Relaxed surfaces of SnPd6Sb (P4/mmm)

Miller indices refer to the conventional cell with roughly a = 5.7 Å, c = 4.0 Å. A slab's termination, or an adsorbate's site, needn't be the most stable one. Unless it was free, the lattice is the bulk crystal's, which may come from another functional.

A (101) slab (18 Pd, 3 Sb and 3 Sn atoms), relaxed in RPBE with the first 14 atoms held:
24
Lattice="5.7808 0 0 0 7.0708 0 0 0 23.4381" pbc="T T F"
Pd 0 4.744 6.037
Sb 2.89 4.908 6.049
Pd 1.46 0.052 6.793
Pd 4.321 0.052 6.793
Pd 2.89 2.447 7.398
Sn 0 2.341 7.523
Pd 1.44 4.687 8.423
Pd 4.341 4.687 8.423
Pd 0 7.052 9.219
Sb 2.89 7.052 9.219
Pd 1.439 2.341 10.047
Pd 4.342 2.341 10.047
Sn 0 4.689 10.883
Pd 2.89 4.689 10.883
Pd 1.443 7.03 11.719
Pd 4.338 7.03 11.719
Pd 0 2.339 12.468
Sb 2.89 2.375 12.666
Pd 1.42 4.658 13.379
Pd 4.361 4.658 13.379
Pd 2.89 6.927 14.175
Sn 0 6.977 14.206
Pd 1.427 2.161 14.899
Pd 4.354 2.161 14.899

A (101) slab (18 Pd, 3 Sb and 3 Sn atoms), relaxed in RPBE with the first 14 atoms held:
24
Lattice="5.7808 0 0 0 7.0708 0 0 0 23.4381" pbc="T T F"
Pd 1.427 2.169 6.036
Pd 4.354 2.169 6.036
Sn 0 6.985 6.732
Pd 2.89 6.936 6.764
Pd 1.42 4.665 7.558
Pd 4.361 4.665 7.558
Sb 2.89 2.38 8.27
Pd 0 2.347 8.468
Pd 1.439 7.038 9.219
Pd 4.342 7.038 9.219
Sn 0 4.689 10.055
Pd 2.89 4.689 10.055
Pd 1.439 2.341 10.891
Pd 4.342 2.341 10.891
Sb 2.89 0.07 11.73
Pd 0 7.057 11.676
Pd 1.443 4.714 12.504
Pd 4.337 4.714 12.504
Sn 0 2.382 13.411
Pd 2.89 2.487 13.55
Pd 1.453 0.088 14.125
Pd 4.328 0.088 14.125
Pd 0 4.784 14.891
Sb 2.89 4.957 14.88

A (101) slab with H added as an adsorbate (1 H, 18 Pd, 3 Sb and 3 Sn atoms), relaxed in RPBE with the first 14 atoms held:
25
Lattice="5.7808 0 0 0 7.0708 0 0 0 23.4381" pbc="T T F"
Pd 0 4.744 6.037
Sb 2.89 4.908 6.049
Pd 1.46 0.052 6.793
Pd 4.321 0.052 6.793
Pd 2.89 2.447 7.398
Sn 0 2.341 7.523
Pd 1.44 4.687 8.423
Pd 4.341 4.687 8.423
Pd 0 7.052 9.219
Sb 2.89 7.052 9.219
Pd 1.439 2.341 10.047
Pd 4.342 2.341 10.047
Sn 0 4.689 10.883
Pd 2.89 4.689 10.883
Pd 1.454 7.033 11.735
Pd 4.327 7.033 11.735
Pd 0 2.324 12.467
Sb 2.89 2.381 12.643
Pd 1.418 4.636 13.37
Pd 4.363 4.635 13.371
Sn 0 6.934 14.194
Pd 2.89 6.87 14.27
Pd 1.43 2.104 14.898
Pd 4.349 2.103 14.898
H 2.889 1.246 15.591

A (101) slab with H added as an adsorbate (1 H, 18 Pd, 3 Sb and 3 Sn atoms), relaxed in RPBE with the first 14 atoms held:
25
Lattice="5.7808 0 0 0 7.0708 0 0 0 23.4381" pbc="T T F"
Pd 1.427 2.169 6.036
Pd 4.354 2.169 6.036
Sn 0 6.985 6.732
Pd 2.89 6.936 6.764
Pd 1.42 4.665 7.558
Pd 4.361 4.665 7.558
Sb 2.89 2.38 8.27
Pd 0 2.347 8.468
Pd 1.439 7.038 9.219
Pd 4.342 7.038 9.219
Sn 0 4.689 10.055
Pd 2.89 4.689 10.055
Pd 1.439 2.341 10.891
Pd 4.342 2.341 10.891
Sb 2.891 0.01 11.659
Pd 0.001 7.055 11.698
Pd 1.443 4.715 12.517
Pd 4.337 4.716 12.516
Sn 0 2.369 13.373
Pd 2.89 2.479 13.554
Pd 1.459 0.078 14.175
Pd 4.323 0.08 14.173
H 2.892 1.07 14.777
Pd 0 4.783 14.902
Sb 2.892 4.899 14.887

A (101) slab with CO added as an adsorbate (1 C, 1 O, 18 Pd, 3 Sb and 3 Sn atoms), relaxed in RPBE with the first 14 atoms held:
26
Lattice="5.7808 0 0 0 7.0708 0 0 0 23.4381" pbc="T T F"
Pd 0 4.744 6.037
Sb 2.89 4.908 6.049
Pd 1.46 0.052 6.793
Pd 4.321 0.052 6.793
Pd 2.89 2.447 7.398
Sn 0 2.341 7.523
Pd 1.44 4.687 8.423
Pd 4.341 4.687 8.423
Pd 0 7.052 9.219
Sb 2.89 7.052 9.219
Pd 1.439 2.341 10.047
Pd 4.342 2.341 10.047
Sn 0 4.689 10.883
Pd 2.89 4.689 10.883
Pd 1.463 7.03 11.756
Pd 4.318 7.03 11.756
Pd 5.78 2.311 12.483
Sb 2.891 2.403 12.537
Pd 1.423 4.612 13.387
Pd 4.358 4.613 13.387
Sn 0 6.879 14.152
Pd 2.89 6.817 14.385
Pd 1.449 2.073 14.89
Pd 4.331 2.074 14.891
C 2.89 1.114 16.075
O 2.89 0.865 17.233

A (101) slab with CO added as an adsorbate (1 C, 1 O, 18 Pd, 3 Sb and 3 Sn atoms), relaxed in RPBE with the first 14 atoms held:
26
Lattice="5.7808 0 0 0 7.0708 0 0 0 23.4381" pbc="T T F"
Pd 0 4.744 6.037
Sb 2.89 4.908 6.049
Pd 1.46 0.052 6.793
Pd 4.321 0.052 6.793
Pd 2.89 2.447 7.398
Sn 0 2.341 7.523
Pd 1.44 4.687 8.423
Pd 4.341 4.687 8.423
Pd 0 7.052 9.219
Sb 2.89 7.052 9.219
Pd 1.439 2.341 10.047
Pd 4.342 2.341 10.047
Sn 0 4.689 10.883
Pd 2.89 4.689 10.883
Pd 1.45 7.033 11.716
Pd 4.331 7.032 11.716
Pd 5.78 2.293 12.538
Sb 2.891 2.395 12.55
Pd 1.417 4.641 13.364
Pd 4.364 4.641 13.364
Sn 0 6.932 14.176
Pd 2.891 6.919 14.167
Pd 1.458 2.182 14.967
Pd 4.323 2.183 14.967
C 2.89 1.924 16.388
O 2.889 1.784 17.553

A (101) slab with CO added as an adsorbate (1 C, 1 O, 18 Pd, 3 Sb and 3 Sn atoms), relaxed in RPBE with the first 14 atoms held:
26
Lattice="5.7808 0 0 0 7.0708 0 0 0 23.4381" pbc="T T F"
Pd 1.427 2.169 6.036
Pd 4.354 2.169 6.036
Sn 0 6.985 6.732
Pd 2.89 6.936 6.764
Pd 1.42 4.665 7.558
Pd 4.361 4.665 7.558
Sb 2.89 2.38 8.27
Pd 0 2.347 8.468
Pd 1.439 7.038 9.219
Pd 4.342 7.038 9.219
Sn 0 4.689 10.055
Pd 2.89 4.689 10.055
Pd 1.439 2.341 10.891
Pd 4.342 2.341 10.891
Sb 2.89 0.048 11.703
Pd 0 7.039 11.668
Pd 1.413 4.695 12.538
Pd 4.368 4.694 12.538
Sn 0 2.366 13.4
Pd 2.891 2.48 13.518
Pd 1.446 0.081 14.09
Pd 4.335 0.081 14.09
Sb 2.89 4.965 14.829
Pd 0 4.732 15.062
C 5.78 4.183 16.916
O 5.78 3.856 18.022
